Relaxed surfaces of BaAgTiNbO6 (F-43m)

Miller indices refer to the conventional cell with roughly a = 7.9 Å. A slab's termination, or an adsorbate's site, needn't be the most stable one. Unless it was free, the lattice is the bulk crystal's, which may come from another functional.

A (211) slab (7 Ag, 7 Ba, 7 Nb, 42 O and 7 Ti atoms), relaxed in r2SCAN with the first 26 atoms held:
70
Lattice="5.623 0 0 0 13.7734 0 0 0 27.1706" pbc="T T F"
Nb 2.811 2.296 11.962
O 0 5.733 11.97
Ag 2.811 5.739 11.962
Ti 2.811 9.182 11.962
O 0 12.631 11.954
Ba 2.811 12.626 11.962
O 1.399 3.449 12.778
O 4.224 3.449 12.778
O 1.413 10.324 12.77
O 4.21 10.324 12.77
Ag 0 1.148 13.585
O 2.811 1.142 13.593
Ti 0 4.591 13.585
Ba 0 8.035 13.585
O 2.811 8.04 13.577
Nb 0 11.478 13.585
O 1.399 5.733 14.393
O 4.224 5.733 14.393
O 1.413 12.631 14.401
O 4.21 12.631 14.401
Ti 2.811 0 15.209
O 0 3.449 15.2
Ba 2.811 3.443 15.209
Nb 2.811 6.887 15.209
O 0 10.324 15.217
Ag 2.811 10.33 15.209
O 2.813 4.037 7.436
O 2.817 10.673 7.415
Ag 4.062 2.414 7.764
Ba 2.809 8.256 8.433
O 5.48 1.287 8.771
O 0.009 8.429 8.95
Nb 2.818 11.658 8.908
Ti 2.813 4.835 8.982
O 1.356 5.926 9.264
O 4.26 5.937 9.281
O 4.335 12.589 9.424
O 1.372 12.716 9.381
Ti 0.004 0.208 10.125
Nb 0.003 7.113 10.249
O 2.765 10.287 10.23
Ag 0.002 10.508 10.347
Ba 0.029 3.526 10.381
O 2.811 3.622 10.372
O 1.393 1.228 11.099
O 4.193 1.199 11.138
O 1.476 8.013 11.179
O 4.165 8.045 11.172
O 1.385 1.048 16.034
O 4.165 1.067 16.006
O 4.186 8.042 16.038
O 1.471 8.094 16.036
Ba 0.013 12.558 16.743
O 2.796 12.433 16.833
O 2.757 5.762 16.911
Nb 0.014 2.169 16.97
Ag 5.62 5.551 16.989
Ti 0.006 8.839 16.992
O 1.395 3.349 17.714
O 4.311 3.49 17.665
O 1.322 10.133 18.031
O 4.27 10.108 17.985
Ti 2.82 4.403 18.225
O 0.014 7.605 18.239
Nb 2.81 11.209 18.258
O 5.479 1.006 18.392
Ba 2.809 7.677 18.772
Ag 4.106 13.68 19.467
O 2.828 5.335 19.657
O 2.841 12.061 19.87

A (110) slab (4 Ag, 4 Ba, 4 Nb, 24 O and 4 Ti atoms), relaxed in r2SCAN with the first 16 atoms held:
40
Lattice="5.623 0 0 0 7.9521 0 0 0 27.06" pbc="T T F"
Ti 0 0 12.124
O 0 1.978 12.124
Ag 2.811 1.988 12.124
Nb 0 3.976 12.124
O 0 5.974 12.124
Ba 2.811 5.964 12.124
O 1.399 0 13.523
O 4.224 0 13.523
O 1.413 3.976 13.537
O 4.21 3.976 13.537
Nb 2.811 0 14.936
Ba 0 1.988 14.936
O 2.811 1.998 14.936
Ti 2.811 3.976 14.936
Ag 0 5.964 14.936
O 2.811 5.954 14.936
O 4.389 4.141 8.169
O 1.231 7.713 8.203
Ag 0 5.928 8.399
O 2.847 1.917 9.011
Ba 5.619 2.027 9.161
Nb 2.62 0.013 9.401
Ti 3.089 4.104 9.354
O 2.857 5.961 9.396
O 4.386 0.015 10.582
O 1.233 3.951 10.594
O 1.563 0.16 10.895
O 4.049 3.838 10.852
O 1.249 4.136 16.166
O 4.385 7.814 16.208
O 4.048 3.992 16.478
O 1.578 7.927 16.466
Ti 5.346 0.128 17.706
O 5.577 1.985 17.664
Nb 0.191 3.99 17.659
Ba 2.816 6.003 17.899
O 5.588 5.893 18.049
Ag 2.811 1.952 18.661
O 4.045 0.165 18.891
O 1.58 3.737 18.857

A (211) slab (7 Ag, 7 Ba, 7 Nb, 42 O and 7 Ti atoms), relaxed in r2SCAN with the first 30 atoms held:
70
Lattice="5.623 0 0 0 13.7734 0 0 0 27.9863" pbc="T T F"
Ti 2.811 0 11.962
O 0 3.449 11.954
Ba 2.811 3.443 11.962
Nb 2.811 6.887 11.962
O 0 10.324 11.97
Ag 2.811 10.33 11.962
O 1.413 1.142 12.77
O 4.21 1.142 12.77
O 1.399 8.04 12.778
O 4.224 8.04 12.778
Nb 0 2.296 13.585
Ag 0 5.739 13.585
O 2.811 5.733 13.593
Ti 0 9.182 13.585
Ba 0 12.626 13.585
O 2.811 12.631 13.577
O 1.413 3.449 14.401
O 4.21 3.449 14.401
O 1.399 10.324 14.393
O 4.224 10.324 14.393
O 0 1.142 15.217
Ag 2.811 1.148 15.209
Ti 2.811 4.591 15.209
O 0 8.04 15.2
Ba 2.811 8.035 15.209
Nb 2.811 11.478 15.209
O 1.413 5.733 16.016
O 4.21 5.733 16.016
O 1.399 12.631 16.024
O 4.224 12.631 16.024
O 1.51 1.465 7.847
O 4.113 1.465 7.847
Ba 2.811 12.923 8.332
O 0 12.642 8.699
Nb 2.811 2.32 8.761
Ag 2.811 5.755 8.917
Ti 2.811 9.385 9.029
O 1.354 10.334 9.247
O 4.269 10.334 9.247
O 1.42 3.827 9.431
O 4.203 3.827 9.431
Ag 0 1.239 9.601
O 2.811 8.014 10.162
O 2.811 1.196 10.317
Nb 0 11.706 10.257
Ti 0 4.458 10.431
Ba 0 8.112 10.444
O 1.367 5.879 11.065
O 4.256 5.879 11.065
O 1.468 12.607 11.052
O 4.155 12.607 11.052
O 2.811 3.494 16.634
Nb 0 6.675 16.881
Ag 0 10.545 16.898
Ba 0 3.295 17.031
O 2.811 10.346 17.015
Ti 0 13.72 17.084
O 1.422 1.014 17.72
O 4.201 1.014 17.72
O 1.432 8.099 17.74
O 4.191 8.099 17.74
Ti 2.811 9.012 18.207
O 0 12.366 18.311
O 0 5.862 18.456
Ba 2.811 12.683 18.644
Ag 2.811 5.071 18.694
Nb 2.811 2.097 18.853
O 1.509 3.458 19.199
O 4.114 3.458 19.199
O 2.811 0.916 20.185

A (100) slab (3 Ag, 3 Ba, 3 Nb, 18 O and 3 Ti atoms), relaxed in r2SCAN with the first 10 atoms held:
30
Lattice="5.623 0 0 0 5.623 0 0 0 25.7501" pbc="T T F"
Nb 0 0 11.876
O 1.413 1.413 11.876
O 4.21 1.413 11.876
Ti 2.811 2.811 11.876
O 1.413 4.21 11.876
O 4.21 4.21 11.876
O 0 0 13.874
Ag 2.811 0 13.864
Ba 0 2.811 13.864
O 2.811 2.811 13.854
O 1.418 1.394 7.759
O 4.205 1.394 7.759
O 1.418 4.229 7.759
O 4.205 4.229 7.759
Nb 2.811 2.811 7.942
Ti 0 0 7.956
Ag 0 2.811 9.611
O 0 0 9.753
Ba 2.811 0 9.846
O 2.811 2.811 9.791
O 1.417 1.387 15.898
O 4.206 1.387 15.898
O 1.417 4.236 15.898
O 4.206 4.236 15.898
Nb 2.811 2.811 15.995
Ti 0 0 16.054
Ag 0 2.811 17.559
O 0 0 17.846
Ba 2.811 0 17.945
O 2.811 2.811 17.88

A (210) slab (6 Ag, 6 Ba, 6 Nb, 36 O and 6 Ti atoms), relaxed in r2SCAN with the first 20 atoms held:
60
Lattice="7.9521 0 0 -3.9761 8.8907 0 0 0 25.5931" pbc="T T F"
O 0 1.769 11.456
O 3.976 1.787 11.465
Ba -1.988 6.224 11.461
Ag 1.988 6.224 11.461
Nb 0 3.556 12.35
O 1.998 3.556 12.35
Ti 3.976 3.556 12.35
O 5.954 3.556 12.35
O 3.976 8.006 12.341
O 0 7.997 12.359
Ag 1.988 0.889 13.239
Ba 5.964 0.889 13.239
O 0 5.343 13.243
O 3.976 5.326 13.234
O 0 2.663 14.137
O 3.976 2.672 14.119
O -1.978 7.113 14.128
Ti 0 7.113 14.128
O 1.978 7.113 14.128
Nb 3.976 7.113 14.128
O 3.924 6.29 7.036
Ba 2.175 8.025 7.876
O 4.371 3.559 8.139
Ag -2.022 8.08 8.188
O 1.681 5.152 8.296
Nb 4.306 5.369 8.528
O -1.705 5.609 8.51
O 3.82 0.504 8.739
O -0.111 0.973 8.837
Ag 6.101 2.396 8.813
Ti 0.111 5.429 9.068
Ba 2.178 2.677 9.436
O 3.964 7.127 9.634
O 0.277 7.011 9.845
Ti 0.082 0.104 10.475
O 0.003 4.299 10.47
O 5.968 0.046 10.551
Nb 4.078 0.1 10.565
O -2.012 8.884 10.597
O 3.914 4.508 10.664
Ag 5.92 4.201 14.813
Ba 2 4.325 14.933
O -0.037 8.826 15.029
O -3.942 8.841 15.073
O 5.968 1.852 15.821
O 2.021 1.777 15.927
Ti -0.126 1.623 16.008
Nb 3.933 1.627 15.962
O -0.053 6.207 16.044
O 3.986 6.19 16.122
O -0.029 3.551 16.849
O 3.983 3.597 16.907
Ba -2.06 8.123 16.999
Nb -0.017 5.18 17.547
O 0.03 0.841 17.618
O 3.956 0.761 17.631
Ti 4.052 5.173 17.554
O 1.821 5.357 18.042
Ag 5.983 0.368 18.079
O -2.002 5.504 18.107
